Relaxed structures: I4/m Ba2CaWO6(101) on P63/mmc MoTe2(0001)

2 cells of Ba2CaWO6(101) on 6 of MoTe2(0001), with [1-1-1] along [1-100]; the film is strained by +3.7% and +3.6% in the plane and −2.5% along its normal. The learned potential PET-MAD placed the film on the substrate, for up to three pairs of terminations. DFT then relaxed up to 6 Å on each side of the interface, with the rest of the substrate held and the rest of the film rigid, and the same atoms of each slab alone.

The interface (16 Ba, 8 Ca, 24 Mo, 48 O, 48 Te and 8 W atoms), relaxed in r2SCAN+rVV10:
152
Lattice="0 6.1415 0 -10.6375 0 0 0 0 60.48" pbc="T T F"
Te -8.87 1.024 7.505
Te -5.324 1.024 7.505
Te -1.778 1.024 7.505
Te -7.097 4.094 7.505
Te -3.551 4.094 7.505
Te -0.005 4.094 7.505
Mo -7.099 2.048 9.294
Mo -3.553 2.048 9.294
Mo -0.007 2.048 9.294
Mo -8.871 5.119 9.294
Mo -5.326 5.119 9.294
Mo -1.78 5.119 9.294
Te -8.87 1.024 11.088
Te -5.325 1.024 11.088
Te -1.779 1.024 11.088
Te -7.098 4.094 11.088
Te -3.552 4.094 11.088
Te -0.006 4.094 11.088
Te -7.092 2.047 14.566
Te -3.546 2.047 14.566
Te 0 2.047 14.566
Te -8.865 5.118 14.566
Te -5.319 5.118 14.566
Te -1.773 5.118 14.566
Mo -8.865 1.024 16.362
Mo -5.319 1.024 16.362
Mo -1.773 1.024 16.362
Mo -7.092 4.094 16.362
Mo -3.546 4.094 16.362
Mo 0 4.094 16.362
Te -7.092 2.047 18.157
Te -3.546 2.047 18.157
Te 0 2.047 18.157
Te -8.865 5.118 18.157
Te -5.319 5.118 18.157
Te -1.773 5.118 18.157
Te -8.865 1.024 21.686
Te -5.319 1.024 21.686
Te -1.773 1.024 21.686
Te -7.092 4.094 21.686
Te -3.546 4.094 21.686
Te 0 4.094 21.686
Mo -7.092 2.047 23.481
Mo -3.546 2.047 23.481
Mo 0 2.047 23.481
Mo -8.865 5.118 23.481
Mo -5.319 5.118 23.481
Mo -1.773 5.118 23.481
Te -8.865 1.024 25.277
Te -5.319 1.024 25.277
Te -1.773 1.024 25.277
Te -7.092 4.094 25.277
Te -3.546 4.094 25.277
Te 0 4.094 25.277
Te -10.63 2.04 28.787
Te -7.098 2.029 28.788
Te -3.532 2.035 28.792
Te -8.883 5.107 28.78
Te -5.309 5.111 28.783
Te -1.754 5.098 28.783
Mo -8.881 0.998 30.586
Mo -5.313 1.014 30.58
Mo -1.745 0.994 30.572
Mo -10.635 4.076 30.602
Mo -7.109 4.098 30.557
Mo -3.522 4.096 30.581
Te -3.495 2.047 32.342
Te -7.127 2.058 32.338
Te -5.323 5.073 32.343
Te -10.63 2.026 32.402
Te -8.868 5.108 32.399
Te -1.762 5.104 32.406
Ca -5.298 1.027 34.78
O -2.142 3.619 35.56
O -7.218 0.653 35.683
O -9.373 2.432 35.656
O -4.798 2.934 35.655
O -4.035 5.675 35.691
O -9.853 5.849 35.733
Ba -1.622 0.973 35.8
Ba -7.275 4.063 35.863
W -8.879 0.973 36.677
W -3.541 4.045 36.675
O -2.996 2.541 37.807
O -2.486 5.258 37.789
O -10.451 1.205 37.854
O -7.874 2.257 37.853
Ba -10.604 4.044 37.86
O -5.108 4.312 37.887
O -8.215 5.655 37.894
Ba -5.383 0.959 38.06
Ca -1.778 0.965 39.134
Ca -7.095 4.041 39.146
O -3.76 0.912 40.326
Ba -8.866 0.966 40.267
O -9.079 3.982 40.326
Ba -3.547 4.037 40.267
O -6.101 2.354 40.37
O -0.864 2.678 40.394
O -0.783 5.425 40.37
O -6.182 5.748 40.394
W -5.321 0.967 41.469
W -0.003 4.038 41.469
O -4.46 2.327 42.544
O -9.779 5.398 42.544
O -6.879 1.019 42.611
O -9.854 2.651 42.568
O -1.561 4.09 42.611
O -4.536 5.722 42.568
Ba -1.783 0.964 42.672
Ba -7.102 4.035 42.672
Ca -8.867 0.965 43.828
Ca -3.549 4.036 43.828
O -0.213 0.91 45.045
Ba -5.319 0.965 44.986
O -5.532 3.981 45.045
Ba -0.001 4.035 44.986
O -2.555 2.353 45.089
O -7.954 2.676 45.113
O -7.874 5.424 45.089
O -2.636 5.747 45.113
W -1.775 0.966 46.188
W -7.093 4.036 46.188
O -3.333 1.018 47.33
O -0.913 2.325 47.263
O -6.308 2.65 47.287
O -8.651 4.088 47.33
O -6.232 5.396 47.263
O -0.989 5.721 47.287
Ba -8.874 0.962 47.391
Ba -3.555 4.033 47.391
Ca -5.33 0.961 48.502
Ca -10.632 4.033 48.523
Ba -7.043 4.035 49.618
O -7.279 0.723 49.814
Ba -1.805 0.947 49.797
O -4.558 2.743 49.804
O -1.975 3.829 49.772
O -4.258 5.476 49.773
O -9.411 2.449 49.854
O -9.873 5.843 49.902
W -8.863 0.951 51.002
W -3.546 4.027 50.965
Ba -5.114 0.947 51.776
O -2.984 2.569 51.934
Ba -0.199 3.999 51.874
O -2.591 5.317 51.874
O -5.194 4.288 52.031
O -8.325 5.49 52.036
O -10.296 1.368 52.054
O -7.646 2.107 52.065
Ca -7.103 3.98 52.956

The strained slab of I4/m Ba2CaWO6(101) alone (16 Ba, 8 Ca, 48 O and 8 W atoms), relaxed in r2SCAN+rVV10:
80
Lattice="0 6.1415 0 -10.6375 0 0 0 0 32" pbc="T T F"
Ca -5.304 1.019 6.877
O -7.209 0.704 7.81
O -4.762 2.895 7.758
O -2.106 3.631 7.785
O -4.078 5.654 7.79
O -9.41 2.435 7.882
O -9.822 5.829 7.942
Ba -1.583 0.981 7.972
Ba -7.284 4.059 8.065
W -3.549 4.045 8.828
W -8.869 0.975 8.86
O -2.542 5.297 9.935
O -10.447 1.18 10.046
O -7.863 2.255 10.035
O -3.016 2.555 9.984
Ba -10.617 4.046 10.034
O -5.14 4.286 10.008
O -8.166 5.666 10.062
Ba -5.381 0.956 10.212
Ca -1.788 0.968 11.308
Ca -7.093 4.039 11.329
Ba -8.87 0.965 12.438
Ba -3.551 4.036 12.438
O -3.763 0.911 12.498
O -6.105 2.353 12.542
O -9.082 3.982 12.498
O -0.786 5.424 12.542
O -0.867 2.677 12.565
O -6.186 5.748 12.565
W -5.325 0.966 13.64
W -0.006 4.037 13.64
O -4.464 2.326 14.715
O -9.858 2.65 14.739
O -9.782 5.397 14.715
O -4.539 5.721 14.739
O -6.883 1.018 14.783
Ba -1.787 0.963 14.843
Ba -7.106 4.034 14.843
O -1.564 4.089 14.783
Ca -8.871 0.964 15.999
Ca -3.552 4.035 15.999
O -0.217 0.909 17.216
Ba -5.323 0.964 17.157
O -5.535 3.98 17.216
Ba -0.004 4.035 17.157
O -2.558 2.352 17.261
O -7.958 2.675 17.284
O -7.877 5.423 17.261
O -2.639 5.746 17.284
W -1.778 0.965 18.359
W -7.097 4.035 18.359
O -0.917 2.325 19.434
O -6.236 5.395 19.434
O -3.336 1.017 19.502
O -6.311 2.649 19.458
O -8.655 4.088 19.502
O -0.993 5.72 19.458
Ba -8.878 0.962 19.562
Ba -3.559 4.032 19.562
Ca -5.333 0.961 20.674
Ca -10.636 4.032 20.694
Ba -7.047 4.034 21.79
O -1.979 3.828 21.943
O -4.261 5.475 21.945
O -7.283 0.722 21.985
Ba -1.809 0.946 21.968
O -9.415 2.448 22.026
O -4.561 2.742 21.975
O -9.876 5.843 22.073
W -3.55 4.026 23.136
W -8.866 0.951 23.174
Ba -5.117 0.946 23.947
Ba -0.202 3.998 24.045
O -2.594 5.316 24.045
O -2.987 2.568 24.105
O -10.299 1.367 24.225
O -7.649 2.106 24.236
O -5.198 4.287 24.202
O -8.328 5.489 24.207
Ca -7.106 3.979 25.127
